Relaxed point defects in Sr3BSbN2 (Pm-3m)

Each is one defect in a periodic cell, named by the atoms that it adds and removes. Nearby atoms may have rearranged, and its site needn't be the most stable one. Unless it was free, the lattice is the bulk crystal's, which may come from another functional.

Sr in place of one Sb atom (B9N18Sb8Sr28, charge +2, atomic moments summing to 0.2 μB), loosely relaxed in r2SCAN+rVV10:
63
Lattice="7.7978 0 -7.7978 0 7.7978 -7.7978 7.7978 7.7978 7.7978" pbc="T T T"
Sr 7.786 7.793 -15.567
N 7.789 7.816 -13.008
Sb 7.786 3.877 -11.629
B 7.788 7.819 -11.65
N 7.789 7.827 -10.291
Sr 5.905 5.895 -9.719
Sr 9.668 5.907 -9.724
Sr 5.893 9.684 -9.705
Sr 9.699 9.729 -9.684
B 3.879 7.866 -7.88
N 2.534 7.788 -7.809
N 5.236 7.895 -7.846
N 10.365 7.923 -7.837
N 7.79 10.312 -7.78
B 7.798 11.673 -7.796
Sb 11.744 11.707 -7.78
B 7.791 3.88 -7.749
N 7.795 5.232 -7.679
Sr 7.802 7.749 -7.696
N 7.785 2.542 -7.565
Sr 5.331 6.148 -6.048
Sr 10.269 6.2 -6.035
Sr 5.705 1.731 -5.929
Sr 1.759 5.806 -5.858
Sr 2.044 9.521 -5.936
Sr 5.859 9.843 -5.923
Sr 9.774 9.838 -5.942
Sr 13.665 13.632 -5.878
N 7.808 7.152 -5.171
Sr 7.804 4.538 -5.033
Sb 11.752 7.911 -3.864
Sb 7.822 11.636 -3.901
Sb 11.677 15.531 -3.855
B 7.806 7.461 -3.845
Sb 3.88 7.848 -3.819
N 7.805 7.642 -2.511
Sr 1.907 1.877 -1.928
Sr 5.923 9.7 -1.902
Sr 9.696 9.685 -1.902
Sr 13.706 9.703 -1.868
Sr 5.924 13.683 -1.887
Sr 9.682 13.663 -1.873
Sr 5.806 5.913 -1.814
Sr 9.805 5.92 -1.824
B 3.926 7.913 -0.061
Sb 3.873 3.89 -0.006
N 7.803 5.229 -0.015
N 5.271 7.818 -0.007
Sr 7.81 7.778 0.004
N 10.342 7.775 0.013
B 11.695 7.767 0.004
N 13.051 7.766 0.013
N 7.805 10.324 0.006
B 7.794 11.68 0.011
Sb 11.671 11.673 -0.023
N 7.786 13.039 0.03
Sr 9.736 5.918 1.925
Sr 5.934 9.697 1.911
Sr 9.675 9.685 1.915
Sr 6.039 5.895 1.974
N 7.824 7.784 2.569
B 7.814 7.797 3.928
N 7.803 7.799 5.285

B in place of one N atom (B10N17Sb9Sr27, charge -2), relaxed in r2SCAN+rVV10:
63
Lattice="7.7978 0 -7.7978 0 7.7978 -7.7978 7.7978 7.7978 7.7978" pbc="T T T"
N 7.735 7.798 -13.04
B 7.779 7.798 -11.69
N 7.824 7.8 -10.335
Sr 9.673 5.891 -9.704
Sr 9.682 9.691 -9.71
Sr 5.842 5.951 -9.639
Sr 5.856 9.645 -9.647
N 7.734 2.554 -7.799
B 7.781 3.905 -7.799
N 7.824 5.261 -7.798
B 2.616 7.802 -7.799
B 4.153 7.793 -7.797
N 5.532 7.795 -7.797
Sr 7.893 7.8 -7.793
N 10.387 7.816 -7.778
N 7.831 10.353 -7.797
Sb 11.677 11.689 -7.794
Sr 5.854 5.942 -5.951
Sr 5.838 9.637 -5.96
Sr 5.905 1.901 -5.902
Sr 1.918 5.912 -5.904
Sr 9.682 5.886 -5.911
Sr 1.9 9.676 -5.909
Sr 9.678 9.693 -5.903
Sr 13.693 13.708 -5.903
N 7.832 7.798 -5.241
Sb 7.777 3.911 -3.891
B 7.814 7.799 -3.889
Sb 11.679 7.797 -3.906
Sb 7.783 11.678 -3.915
Sb 15.545 11.707 -3.897
Sb 3.905 7.792 -3.815
N 7.804 7.8 -2.532
Sr 1.914 1.89 -1.897
Sr 5.905 5.895 -1.896
Sr 9.686 5.909 -1.889
Sr 13.693 5.907 -1.889
Sr 5.903 9.688 -1.9
Sr 9.693 9.698 -1.885
Sr 13.693 9.694 -1.882
Sr 9.704 13.712 -1.887
B 7.815 3.908 0.001
Sb 3.902 3.98 -0.009
N 7.806 5.266 0.003
B 3.94 7.805 0.006
N 5.295 7.813 0.015
Sr 7.793 7.795 -0.002
N 10.298 7.782 -0.012
B 11.655 7.79 -0.013
N 13.005 7.775 -0.029
Sr 15.555 7.797 -0.002
N 7.782 10.32 -0.001
Sb 11.688 11.616 0.005
B 7.758 11.679 -0.004
N 7.725 13.029 -0.011
Sr 5.899 5.893 1.889
Sr 9.688 5.913 1.897
Sr 5.892 9.689 1.891
Sr 9.673 9.701 1.897
N 7.783 7.796 2.522
Sb 11.687 7.802 3.817
B 7.758 7.793 3.88
N 7.722 7.787 5.229

B in place of one N atom (B10N17Sb9Sr27, charge -1, atomic moments summing to 0.5 μB), relaxed in r2SCAN+rVV10:
63
Lattice="7.7978 0 -7.7978 0 7.7978 -7.7978 7.7978 7.7978 7.7978" pbc="T T T"
N 7.738 7.797 -13.047
B 7.781 7.799 -11.694
N 7.826 7.805 -10.339
Sr 9.687 5.898 -9.716
Sr 5.908 9.684 -9.662
Sr 9.704 9.701 -9.719
Sr 5.878 5.922 -9.647
N 7.73 2.555 -7.794
B 7.78 3.907 -7.799
N 7.828 5.262 -7.801
B 2.617 7.796 -7.799
B 4.177 7.797 -7.798
N 5.524 7.8 -7.8
Sr 7.918 7.801 -7.801
N 10.392 7.815 -7.802
N 7.841 10.351 -7.804
B 7.822 11.705 -7.8
Sb 11.682 11.692 -7.799
Sr 5.882 9.666 -5.957
Sr 5.884 1.893 -5.893
Sr 9.659 1.923 -5.911
Sr 1.867 5.871 -5.92
Sr 5.903 5.914 -5.939
Sr 9.705 5.897 -5.908
Sr 9.692 9.703 -5.899
Sr 13.674 13.704 -5.887
N 7.834 7.799 -5.254
Sb 7.785 3.914 -3.893
Sb 3.895 7.795 -3.903
B 7.815 7.799 -3.9
Sb 11.683 7.794 -3.903
Sb 7.778 11.677 -3.914
Sb 15.549 11.703 -3.895
N 7.8 7.8 -2.543
Sr 1.868 1.923 -1.885
Sr 5.909 5.906 -1.904
Sr 9.681 5.905 -1.889
Sr 13.677 5.903 -1.887
Sr 5.907 9.685 -1.907
Sr 9.683 9.688 -1.885
Sr 13.676 9.69 -1.883
Sr 9.658 13.665 -1.887
Sb 3.908 3.971 -0.018
N 7.807 5.264 0.002
B 3.944 7.805 -0.009
N 5.297 7.812 -0.007
Sr 7.793 7.795 -0.001
N 10.295 7.782 0.008
B 11.651 7.791 0.008
N 13.001 7.779 0.004
Sr 15.522 7.795 0.001
N 7.777 10.32 0
Sb 11.686 11.626 0.014
B 7.749 11.678 0
N 7.719 13.029 -0.003
Sr 5.904 5.897 1.888
Sr 9.677 5.909 1.902
Sr 5.9 9.689 1.89
Sr 9.665 9.687 1.906
N 7.785 7.794 2.536
B 7.757 7.791 3.894
Sb 11.674 7.802 3.909
N 7.727 7.785 5.245

B in place of one Sb atom (B10N18Sb8Sr27, charge -2), relaxed in r2SCAN+rVV10:
63
Lattice="7.7978 0 -7.7978 0 7.7978 -7.7978 7.7978 7.7978 7.7978" pbc="T T T"
N 7.808 7.807 -13.054
B 7.808 7.819 -11.696
N 7.805 7.8 -10.34
Sr 9.586 9.807 -9.802
Sr 5.893 5.934 -9.664
Sr 9.753 5.941 -9.656
Sr 7.808 0.016 -7.786
N 7.803 2.544 -7.801
B 7.806 3.903 -7.79
N 7.807 5.259 -7.809
N 2.545 7.778 -7.825
B 3.904 7.794 -7.815
N 5.259 7.802 -7.815
Sr 7.798 7.797 -7.8
N 10.341 7.796 -7.79
B 11.696 7.801 -7.79
N 7.792 10.335 -7.796
Sb 11.684 11.697 -7.777
Sr 1.956 5.94 -5.913
Sr 5.838 9.651 -5.948
Sr 9.703 9.663 -5.938
Sr 13.708 13.728 -5.896
Sr 6.019 2.035 -5.772
Sr 9.562 2.054 -5.755
Sr 6.027 5.768 -5.784
Sr 9.584 5.787 -5.798
N 7.793 7.794 -5.263
Sb 0.031 3.907 -3.892
B 7.799 3.902 -3.91
Sb 3.9 7.798 -3.909
B 7.789 7.776 -3.907
Sb 11.686 7.808 -3.9
Sb 7.774 11.686 -3.907
Sb 11.717 15.582 -3.908
N 7.788 7.789 -2.549
Sr 6.021 2.017 -2.017
Sr 6.023 5.757 -2.035
Sr 9.561 5.754 -2.046
Sr 1.951 1.897 -1.861
Sr 13.662 5.9 -1.893
Sr 5.852 9.659 -1.897
Sr 9.694 9.66 -1.908
Sr 13.709 9.699 -1.862
Sr 9.684 13.693 -1.906
Sb 3.901 3.894 -0.002
B 7.792 3.893 -0.016
N 7.794 5.252 -0.005
N 5.258 7.814 0.017
Sr 7.794 7.782 -0.021
N 10.342 7.816 0.017
B 11.699 7.799 -0.002
N 13.057 7.782 -0.021
N 7.8 10.339 0.002
B 7.8 11.697 -0.003
Sb 11.711 11.693 -0.027
N 7.801 13.054 -0.008
Sr 5.857 5.899 1.857
Sr 9.695 5.893 1.853
Sr 5.913 9.699 1.898
Sr 9.734 9.703 1.889
N 7.805 7.804 2.537
B 7.801 7.798 3.894
N 7.796 7.792 5.251

B in place of one Sb atom (B10N18Sb8Sr27, charge -1, atomic moments summing to 0.4 μB), relaxed in r2SCAN+rVV10:
63
Lattice="7.7978 0 -7.7978 0 7.7978 -7.7978 7.7978 7.7978 7.7978" pbc="T T T"
N 7.805 7.835 -13.059
Sb 7.815 3.93 -11.687
B 7.804 7.832 -11.703
N 7.801 7.858 -10.349
Sr 9.613 9.809 -9.796
Sr 5.891 5.942 -9.673
Sr 9.745 5.947 -9.664
N 7.8 2.543 -7.814
B 7.802 3.9 -7.801
N 7.803 5.257 -7.795
N 2.546 7.793 -7.814
B 3.905 7.8 -7.809
N 5.261 7.801 -7.81
Sr 7.799 7.798 -7.801
N 10.337 7.794 -7.794
B 11.694 7.795 -7.794
N 7.795 10.338 -7.809
Sb 11.696 11.692 -7.784
Sr 1.941 5.937 -5.913
Sr 5.854 9.649 -5.939
Sr 9.706 9.652 -5.93
Sr 13.703 13.723 -5.898
Sr 5.981 1.993 -5.837
Sr 9.615 1.997 -5.825
Sr 5.988 5.78 -5.801
Sr 9.605 5.773 -5.807
N 7.797 7.735 -5.255
Sb 3.913 0.007 -3.908
B 7.798 3.898 -3.903
Sb 3.899 7.798 -3.904
B 7.794 7.762 -3.9
Sb 11.688 7.788 -3.898
Sb 7.786 11.663 -3.918
N 7.793 7.759 -2.545
Sr 5.997 2.029 -2.004
Sr 5.979 5.803 -1.976
Sr 9.613 5.802 -1.97
Sr 1.938 1.895 -1.882
Sr 13.681 5.905 -1.894
Sr 5.864 9.659 -1.893
Sr 9.697 9.668 -1.906
Sr 13.706 9.694 -1.892
Sr 9.682 13.698 -1.908
Sr 0.008 0.009 -0.001
Sb 3.9 3.899 -0.001
B 7.797 3.897 -0.005
N 7.799 5.254 0.009
N 5.255 7.802 0.009
Sr 7.794 7.787 -0.007
N 10.341 7.804 0.007
B 11.699 7.798 -0.004
N 13.057 7.792 -0.014
N 7.799 10.338 0
B 7.8 11.696 -0.003
Sb 11.701 11.699 -0.022
N 7.802 13.054 -0.006
Sr 5.868 5.902 1.875
Sr 9.694 5.899 1.883
Sr 5.916 9.694 1.901
Sr 9.715 9.691 1.888
N 7.804 7.803 2.539
B 7.801 7.798 3.895
N 7.798 7.794 5.251
